Relaxed structures: TiAl3

The amount of Fe in TiAl3 was varied, by putting it in place of one Al atom (site 2 of 5) in cells of 32 and 16 atoms. In each cell the atoms and the lattice relaxed.

TiAl3 (I4/mmm), relaxed in PBEsol:
{"group": "I4/mmm", "cell": {"a": 3.845, "c": 33.568}, "sites": [["Al", "4c", 0, 0.5, 0], ["Al", "4d", 0, 0.5, 0.25], ["Al", "4e", 0, 0, 0.1873], ["Al", "4e", 0, 0, 0.4377], ["Al", "8g", 0, 0.5, 0.1236], ["Ti", "4e", 0, 0, 0.0582], ["Ti", "4e", 0, 0, 0.3136]]}

Fe substituting for Al (site 2 of 5) in TiAl3 (I4/mmm), 4.17% Fe, spin-polarized, relaxed in PBEsol:
{"group": "C222", "cell": {"a": 5.437, "b": 33.238, "c": 5.437}, "sites": [["Al", "2a", 0, 0, 0], ["Al", "2b", 0, 0.5, 0], ["Al", "2c", 0, 0.5, 0.5], ["Al", "4g", 0, 0.1249, 0], ["Al", "4g", 0, 0.2499, 0], ["Al", "4g", 0, 0.3754, 0], ["Al", "4h", 0, 0.1253, 0.5], ["Al", "4h", 0, 0.25, 0.5], ["Al", "4h", 0, 0.3752, 0.5], ["Al", "8l", 0.2455, 0.0586, 0.7455], ["Al", "8l", 0.2499, 0.187, 0.25], ["Fe", "2d", 0, 0, 0.5], ["Ti", "8l", 0.2468, 0.0616, 0.2532], ["Ti", "8l", 0.2493, 0.3088, 0.7505]]}

Fe substituting for Al (site 2 of 5) in TiAl3 (I4/mmm), 4.17% Fe, spin-polarized, relaxed in HSE06:
{"group": "C222", "cell": {"a": 5.452, "b": 33.507, "c": 5.452}, "sites": [["Al", "2a", 0, 0, 0], ["Al", "2b", 0, 0.5, 0], ["Al", "2c", 0, 0.5, 0.5], ["Al", "4g", 0, 0.1256, 0], ["Al", "4g", 0, 0.2499, 0], ["Al", "4g", 0, 0.3746, 0], ["Al", "4h", 0, 0.1257, 0.5], ["Al", "4h", 0, 0.25, 0.5], ["Al", "4h", 0, 0.3745, 0.5], ["Al", "8l", 0.2465, 0.0598, 0.7465], ["Al", "8l", 0.2498, 0.1873, 0.2502], ["Fe", "2d", 0, 0, 0.5], ["Ti", "8l", 0.2484, 0.0627, 0.2515], ["Ti", "8l", 0.2493, 0.3084, 0.7506]]}

Fe substituting for Al (site 2 of 5) in TiAl3 (I4/mmm), 8.33% Fe, spin-polarized, relaxed in PBEsol:
16
Lattice="0 -3.84 0 -3.84 0 0 1.92 -1.92 -16.4792" pbc="T T T"
Ti -1.92 -1.92 -14.525
Al 0 -3.84 -14.388
Al -1.92 -3.84 -12.327
Al 0 -1.92 -12.314
Ti 0 -3.84 -10.196
Al -1.92 -1.92 -10.086
Fe -1.92 -3.84 -8.24
Al 0 -1.92 -8.24
Al 0 -3.84 -6.394
Ti -1.92 -1.92 -6.283
Al -1.92 -3.84 -4.152
Al 0 -1.92 -4.165
Al -1.92 -1.92 -2.092
Ti 0 -3.84 -1.955
Al 0 -1.92 -0.001
Al -1.92 0 0.001

Fe substituting for Al (site 2 of 5) in TiAl3 (I4/mmm), 8.33% Fe, spin-polarized, relaxed in HSE06 (doubtful):
16
Lattice="0 -3.8593 0 -3.8593 0 0 1.9296 -1.9296 -16.6376" pbc="T T T"
Ti -1.93 -1.93 -14.682
Al 0 -3.859 -14.545
Al -1.93 -3.859 -12.485
Al 0 -1.93 -12.476
Ti 0 -3.859 -10.35
Al -1.93 -1.93 -10.237
Fe -1.93 -3.859 -8.319
Al 0 -1.93 -8.319
Al 0 -3.859 -6.4
Ti -1.93 -1.93 -6.287
Al -1.93 -3.859 -4.152
Al 0 -1.93 -4.161
Al -1.93 -1.93 -2.092
Ti 0 -3.859 -1.956
Al 0 -1.93 0
Al -1.93 0 0
